Relaxed structures: Fm-3m HoTe(100) on Im-3m W(110)

3 cells of HoTe(100) on 8 of W(110), with [001] along [001]; the film is strained by +3.8% and −2.2% in the plane and +0.1% along its normal. The learned potential PET-MAD placed the film on the substrate, for up to three pairs of terminations. DFT then relaxed up to 6 Å on each side of the interface, with the rest of the substrate held and the rest of the film rigid, and the same atoms of each slab alone.

The interface (12 Ho, 12 Te and 48 W atoms), relaxed in r2SCAN+rVV10:
72
Lattice="-3.6475 -5.1584 0 5.4713 -7.7376 0 0 0 38.4" pbc="T T F"
W -0.911 -9.024 7.58
W 1.825 -9.024 7.58
W -1.823 -6.445 7.58
W 0.913 -6.445 7.58
W 3.648 -6.445 7.58
W -2.735 -3.866 7.58
W 0.001 -3.866 7.58
W -0.911 -1.287 7.58
W 0.913 -10.315 9.732
W 0.001 -7.736 9.732
W 2.737 -7.736 9.732
W -3.646 -5.157 9.732
W -0.911 -5.157 9.732
W 1.825 -5.157 9.732
W -1.823 -2.578 9.732
W 0.913 -2.578 9.732
W 1.824 -9.027 11.96
W -1.824 -6.448 11.96
W 0.912 -6.448 11.96
W 3.647 -6.448 11.96
W -2.736 -3.869 11.96
W 0 -3.869 11.96
W 2.736 -3.869 11.96
W -0.912 -1.29 11.96
W 0.912 -10.311 14.195
W 3.647 -10.309 14.196
W 0.002 -7.732 14.193
W 2.739 -7.736 14.198
W -3.645 -5.154 14.193
W -0.91 -5.155 14.193
W 1.829 -5.156 14.195
W 0.912 -2.576 14.193
W 2.735 -11.605 16.415
W 1.819 -9.018 16.431
W -1.82 -6.438 16.426
W 0.909 -6.445 16.413
W 3.653 -6.447 16.429
W 0.012 -3.853 16.405
W 2.733 -3.865 16.44
W -0.908 -1.288 16.444
W 0.884 -10.299 18.616
W 3.627 -10.322 18.588
W 2.758 -7.76 18.611
W 1.816 -5.19 18.59
W -0.881 -5.103 18.56
W -0.017 -7.713 18.68
W -3.623 -5.162 18.684
W 0.941 -2.545 18.674
Te 0.092 -3.66 21.015
Te 1.811 -11.381 21.076
Te 1.398 -7.161 21.056
Ho 3.891 -8.924 21.31
Ho -1.673 -6.17 21.273
Ho 3.012 -4.384 21.291
Ho 0.599 -2.93 23.89
Ho 1.668 -11.808 24.009
Ho 0.992 -7.458 23.999
Te 3.472 -9.156 24.423
Te -1.247 -5.541 24.429
Te 2.886 -4.878 24.412
Te 1.708 -11.669 27.105
Te 1.101 -7.371 27.105
Te 0.493 -3.072 27.105
Ho 3.533 -9.093 27.61
Ho -1.331 -5.654 27.61
Ho 2.925 -4.794 27.61
Ho 1.706 -11.663 30.049
Ho 1.099 -7.365 30.049
Ho 0.491 -3.066 30.049
Te 3.531 -9.083 30.717
Te -1.332 -5.644 30.717
Te 2.923 -4.784 30.717

The strained slab of Fm-3m HoTe(100) alone (12 Ho and 12 Te atoms), relaxed in r2SCAN+rVV10:
24
Lattice="-3.6475 -5.1584 0 5.4713 -7.7376 0 0 0 23.04" pbc="T T F"
Te 1.738 -11.617 6.555
Te 1.129 -7.317 6.555
Te 0.521 -3.02 6.556
Ho 3.56 -9.037 7.277
Ho -1.302 -5.598 7.277
Ho 2.954 -4.739 7.277
Ho 1.736 -11.619 9.634
Ho 1.129 -7.32 9.634
Ho 0.522 -3.019 9.635
Te -1.302 -5.599 10.25
Te 3.561 -9.039 10.25
Te 2.952 -4.74 10.25
Te 1.725 -11.621 12.903
Te 1.117 -7.322 12.903
Te 0.509 -3.023 12.903
Ho 3.549 -9.044 13.408
Ho -1.314 -5.605 13.408
Ho 2.942 -4.745 13.408
Ho 1.723 -11.615 15.847
Ho 1.115 -7.316 15.847
Ho 0.507 -3.018 15.847
Te 3.548 -9.034 16.516
Te -1.315 -5.596 16.516
Te 2.94 -4.736 16.516
